Relaxed structures from a DFT study of Al on Mo's site in a stack of amorphous SiO2 between Mo(110) electrodes with 1.8 more O per nm²

They can include metastable forms and reference structures, such as a clean host or a free molecule. Learned potentials proposed many of the starting structures, and made any amorphous part.

A periodic cell (Mo80O88Si42), relaxed in r2SCAN:
210
Lattice="10.3305 0 0 -0.961 10.8722 0 0.6395 -0.0669 28.3016" pbc="T T T"
Mo 0.282 2.528 0.007
Mo 5.148 6.528 0.035
Mo 7.409 8.654 0.047
Mo -0.421 10.763 0.046
Mo 8.205 0.554 0.133
Mo 2.987 1.802 0.114
Mo 8.037 3.185 0.056
Mo 5.352 3.86 0.059
Mo 2.811 4.388 0.058
Mo 7.773 5.96 0.118
Mo 2.478 7.279 0.057
Mo -0.071 7.867 0.072
Mo 2.139 9.948 0.163
Mo 4.43 0.09 2.178
Mo 9.422 1.475 2.224
Mo 6.781 2.192 2.24
Mo 4.195 2.824 2.244
Mo 1.494 3.52 2.219
Mo 9.189 4.201 2.231
Mo 6.563 4.888 2.221
Mo 3.917 5.562 2.193
Mo 1.26 6.231 2.244
Mo 8.952 6.911 2.208
Mo 6.274 7.613 2.197
Mo 3.675 8.271 2.227
Mo 1.026 8.967 2.24
Mo 8.723 9.625 2.194
Mo 6.065 10.344 2.2
Mo 1.724 0.815 2.278
Mo 2.953 1.812 4.445
Mo 8.014 3.183 4.444
Mo 2.722 4.546 4.445
Mo 7.749 5.917 4.439
Mo 5.112 6.593 4.443
Mo 7.505 8.644 4.448
Mo 8.238 0.477 4.463
Mo 5.613 1.136 4.46
Mo 0.303 2.524 4.479
Mo 5.353 3.865 4.476
Mo 0.068 5.243 4.467
Mo 2.479 7.266 4.459
Mo -0.173 7.952 4.459
Mo 4.87 9.305 4.455
Mo 2.238 9.981 4.474
Mo -0.418 10.673 4.468
Mo 6.326 7.618 6.643
Mo 4.413 0.135 6.672
Mo 1.778 0.822 6.688
Mo 9.463 1.496 6.745
Mo 6.798 2.162 6.733
Mo 4.178 2.837 6.679
Mo 1.521 3.529 6.663
Mo 9.185 4.239 6.681
Mo 6.566 4.875 6.664
Mo 3.901 5.585 6.689
Mo 1.258 6.257 6.705
Mo 8.935 6.965 6.673
Mo 3.693 8.279 6.7
Mo 1.047 8.982 6.69
Mo 8.738 9.675 6.743
Mo 6.102 10.322 6.729
Mo 2.944 1.776 8.836
Mo 0.241 2.635 8.822
Mo 2.656 4.507 8.808
Mo 0.093 5.176 8.812
Mo 7.742 5.999 8.78
Mo 5.197 6.548 8.805
Mo 4.924 9.368 8.793
Mo 2.305 9.954 8.806
Mo 8.286 0.533 8.921
Mo 5.623 1.184 8.912
Mo 7.972 3.114 8.889
Mo 5.289 3.95 8.877
Mo -0.196 7.975 8.861
Mo 2.57 7.381 8.977
Mo 7.42 8.616 9.03
Mo -0.363 10.582 9.027
O 1.38 1.453 9.999
O 9.385 6.31 10.293
O 6.295 2.876 10.49
O 9.474 0.124 10.591
O 4.113 6.849 10.61
Si 1.206 8.622 10.837
Si 4.27 5.222 10.878
O 7.152 8.411 10.953
O 2.687 4.789 11.246
O 1.798 9.826 11.776
Si 6.455 3.642 11.948
Si 9.79 6.465 11.893
O 0.6 7.612 12.001
O 8.079 4.039 12.086
O 5.281 4.756 12.112
Si 9.655 0.249 12.197
O 0.219 5.084 12.338
Si 7.57 8.357 12.502
Si 1.745 4.56 12.555
O 0.806 0.616 12.657
O 8.491 7.004 12.723
O 8.73 1.442 12.761
O 1.81 2.993 12.905
O 8.405 9.693 12.879
O 4.03 9.836 13.024
Si 2.436 10.064 13.235
O 6.603 2.727 13.316
Si 8.259 2.881 13.292
O 6.288 8.436 13.495
Si 1.676 1.548 13.615
O 3.064 0.713 13.754
O 2.401 5.384 13.767
Si 5.067 9.268 14.137
O 1.917 9 14.367
O 9.155 3.34 14.565
O 5.445 10.609 14.979
O 0.955 1.822 15.055
O 4.283 8.22 15.085
Si 2.328 5.222 15.373
O 5.287 2.271 15.504
Si 10.369 3.039 15.649
Si 2.74 8.248 15.561
O 1.001 4.355 15.797
O 3.698 4.471 15.813
O 2.229 6.746 15.921
Si 6.189 0.984 15.963
O 7.676 1.497 16.314
Si 4.858 3.538 16.429
O 6.221 4.364 16.843
O 2.647 9.157 16.893
O 9.762 2.616 17.115
O 5.213 6.728 17.325
O 5.513 0.534 17.369
Si 8.632 1.527 17.608
O 0.258 9.784 17.687
O 4.25 2.903 17.792
Si 6.358 5.634 17.843
O 9.269 0.07 17.864
Si 1.816 9.919 18.031
O 7.912 6.092 18.071
O 3.101 0.618 18.24
Si 4.5 1.401 18.311
Si 9.313 9.977 18.652
Si 4.437 6.623 18.784
O 8.668 8.505 18.843
O 2.868 6.188 18.877
O 7.772 1.803 18.983
O 0.154 6.546 19.086
Si 8.883 6.925 19.115
O 5.534 5.475 19.286
O 2.14 9.24 19.44
O 4.684 8.04 19.484
O 5.209 1.49 19.761
Si 1.565 6.239 19.883
Si 6.757 1.111 20.075
O 5.858 10.356 20.105
O 9.762 10.657 20.067
O 8.337 6.64 20.604
O 1.4 4.837 20.68
Si 5.171 9.004 20.671
O 1.931 7.314 21.046
Si 2.274 8.897 20.999
O 7.107 1.653 21.549
O 6.321 8.25 21.513
O 3.784 9.266 21.509
Si -0.236 10.492 21.653
Si 7.349 7.026 21.805
O 1.142 9.665 21.846
Si 1.267 4.32 22.202
O 6.505 5.737 22.223
O 8.774 9.76 22.248
O 10.267 3.387 22.331
O 0.97 0.99 22.476
O 2.518 3.341 22.625
Si 7.401 1.554 23.12
O 8.205 7.433 23.12
Si 10.345 2.043 23.253
O 4.884 4.179 23.27
O 1.237 5.555 23.261
O 8.955 1.227 23.392
Si 5.765 5.473 23.618
Si 8.358 8.964 23.59
O 7.234 3.001 23.787
O 6.451 0.489 23.882
Si 3.554 3.511 23.854
O 4.843 6.699 24.086
O 7.024 9.375 24.41
O 9.647 9.119 24.565
O 0.473 2.543 24.733
O 4.329 9.12 24.71
O 3.986 2.233 24.754
Si 1.761 5.645 24.814
O 2.938 4.544 24.931
O 6.814 5.237 24.855
Si 5.63 10.091 24.884
O 2.442 7.132 25.039
Si 7.247 3.726 25.211
Si 4.026 7.586 25.155
O 0.475 5.086 25.697
O 8.666 3.567 25.986
Si 10.387 3.461 26.058
Si 9.777 9.071 26.143
O 6.083 3.067 26.158
Si 4.502 2.389 26.321
O 5.681 10.498 26.459
O 4.597 7.456 26.71
O 9.291 7.655 26.826
O 0.924 9.355 26.771
O 8.84 10.174 26.935
O 2.48 5.631 27.23
Mo 6.205 0.943 28.227
Mo 5.545 9.179 28.159
Mo 0.784 5.163 28.287
